Relaxed crystal structures

Y4GaSe3 (Pm-3m), relaxed in r2SCAN:
{"group": "Pm-3m", "cell": {"a": 5.798}, "sites": [["Y", "1a", 0, 0, 0], ["Y", "3c", 0, 0.5, 0.5], ["Ga", "1b", 0.5, 0.5, 0.5], ["Se", "3d", 0.5, 0, 0]]}

La2GaSe (Cmcm), relaxed in r2SCAN:
{"group": "Cmcm", "cell": {"a": 4.481, "b": 24.064, "c": 4.264}, "sites": [["La", "4c", 0, 0.0654, 0.25], ["La", "4c", 0, 0.3165, 0.25], ["Ga", "4c", 0, 0.4655, 0.25], ["Se", "4c", 0, 0.191, 0.25]]}

La2GaSe (Cmcm), relaxed in PBEsol:
{"group": "Cmcm", "cell": {"a": 4.397, "b": 23.832, "c": 4.202}, "sites": [["La", "4c", 0, 0.0663, 0.25], ["La", "4c", 0, 0.3159, 0.25], ["Ga", "4c", 0, 0.4654, 0.25], ["Se", "4c", 0, 0.1913, 0.25]]}

BaNiGaO (P4/nmm), relaxed in r2SCAN:
{"group": "P4/nmm", "origin": 2, "cell": {"a": 3.926, "c": 9.229}, "sites": [["Ni", "2a", 0.75, 0.25, 0], ["Ga", "2c", 0.25, 0.25, 0.1434], ["O", "2c", 0.25, 0.25, 0.3583], ["Ba", "2c", 0.25, 0.25, 0.6552]]}

BaPtGaO (P4/nmm), relaxed in r2SCAN:
{"group": "P4/nmm", "origin": 2, "cell": {"a": 4.104, "c": 9.153}, "sites": [["Pt", "2a", 0.75, 0.25, 0], ["Ga", "2c", 0.25, 0.25, 0.1543], ["O", "2c", 0.25, 0.25, 0.3651], ["Ba", "2c", 0.25, 0.25, 0.6553]]}

Ba2PtGaO2 (P4/nmm), relaxed in r2SCAN:
{"group": "P4/nmm", "origin": 2, "cell": {"a": 4.049, "c": 14.687}, "sites": [["Pt", "2a", 0.75, 0.25, 0], ["Ga", "2c", 0.25, 0.25, 0.0977], ["O", "2c", 0.25, 0.25, 0.2294], ["Ba", "2c", 0.25, 0.25, 0.409], ["O", "2c", 0.25, 0.25, 0.5934], ["Ba", "2c", 0.25, 0.25, 0.7805]]}

Ba2PdGaO2 (P4/nmm), relaxed in r2SCAN:
{"group": "P4/nmm", "origin": 2, "cell": {"a": 4.021, "c": 14.854}, "sites": [["Pd", "2a", 0.75, 0.25, 0], ["Ga", "2c", 0.25, 0.25, 0.0985], ["O", "2c", 0.25, 0.25, 0.2305], ["Ba", "2c", 0.25, 0.25, 0.4094], ["O", "2c", 0.25, 0.25, 0.5926], ["Ba", "2c", 0.25, 0.25, 0.7776]]}

Ba2GaIrO2 (P4/nmm), relaxed in r2SCAN:
{"group": "P4/nmm", "origin": 2, "cell": {"a": 4.087, "c": 14.422}, "sites": [["Ir", "2a", 0.75, 0.25, 0], ["Ga", "2c", 0.25, 0.25, 0.0922], ["O", "2c", 0.25, 0.25, 0.2259], ["Ba", "2c", 0.25, 0.25, 0.4079], ["O", "2c", 0.25, 0.25, 0.5945], ["Ba", "2c", 0.25, 0.25, 0.7852]]}

BaSrPtGaO2 (P4/nmm), relaxed in r2SCAN:
{"group": "P4/nmm", "origin": 2, "cell": {"a": 3.976, "c": 14.483}, "sites": [["Pt", "2a", 0.75, 0.25, 0], ["Ga", "2c", 0.25, 0.25, 0.1004], ["O", "2c", 0.25, 0.25, 0.2326], ["Ba", "2c", 0.25, 0.25, 0.4069], ["O", "2c", 0.25, 0.25, 0.6042], ["Sr", "2c", 0.25, 0.25, 0.7809]]}

Ba5Pt2Ga2O5 (I4/mmm), relaxed in r2SCAN:
{"group": "I4/mmm", "cell": {"a": 4.032, "c": 34.913}, "sites": [["Pt", "4d", 0, 0.5, 0.25], ["Ga", "4e", 0, 0, 0.2087], ["O", "4e", 0, 0, 0.1532], ["Ba", "4e", 0, 0, 0.0773], ["O", "2a", 0, 0, 0], ["Ba", "2b", 0, 0, 0.5], ["O", "4e", 0, 0, 0.4218], ["Ba", "4e", 0, 0, 0.3429]]}

Ba5Pt2Ga2O5 (I4/mmm), relaxed in PBEsol:
{"group": "I4/mmm", "cell": {"a": 3.994, "c": 34.653}, "sites": [["Pt", "4d", 0, 0.5, 0.25], ["Ga", "4e", 0, 0, 0.208], ["O", "4e", 0, 0, 0.1523], ["Ba", "4e", 0, 0, 0.0769], ["O", "2a", 0, 0, 0], ["Ba", "2b", 0, 0, 0.5], ["O", "4e", 0, 0, 0.4219], ["Ba", "4e", 0, 0, 0.3435]]}

Ba5Pt2Ga2O5 (P4/mmm), relaxed in r2SCAN:
{"group": "P4/mmm", "cell": {"a": 4.028, "c": 35.111}, "sites": [["O", "1a", 0, 0, 0], ["Ba", "1c", 0.5, 0.5, 0], ["Ga", "2g", 0, 0, 0.056], ["Pt", "4i", 0, 0.5, 0.0968], ["Ga", "2h", 0.5, 0.5, 0.1377], ["O", "2h", 0.5, 0.5, 0.1926], ["Ba", "2h", 0.5, 0.5, 0.2681], ["O", "2h", 0.5, 0.5, 0.3451], ["Ba", "2h", 0.5, 0.5, 0.4226], ["O", "1d", 0.5, 0.5, 0.5], ["Ba", "2g", 0, 0, 0.1888], ["O", "2g", 0, 0, 0.2673], ["Ba", "2g", 0, 0, 0.3451], ["O", "2g", 0, 0, 0.4225], ["Ba", "1b", 0, 0, 0.5]]}

Ba5Pt2Ga2O5 (P4/nmm), relaxed in r2SCAN:
{"group": "P4/nmm", "origin": 2, "cell": {"a": 3.995, "c": 34.863}, "sites": [["Pt", "4f", 0.75, 0.25, 0.0516], ["Ga", "2c", 0.25, 0.25, 0.9978], ["Ga", "2c", 0.25, 0.25, 0.0949], ["O", "2c", 0.25, 0.25, 0.15], ["Ba", "2c", 0.25, 0.25, 0.2269], ["O", "2c", 0.25, 0.25, 0.304], ["Ba", "2c", 0.25, 0.25, 0.3828], ["O", "2c", 0.25, 0.25, 0.4608], ["Ba", "2c", 0.25, 0.25, 0.5391], ["O", "2c", 0.25, 0.25, 0.6179], ["Ba", "2c", 0.25, 0.25, 0.6953], ["O", "2c", 0.25, 0.25, 0.7757], ["Ba", "2c", 0.25, 0.25, 0.8534]]}
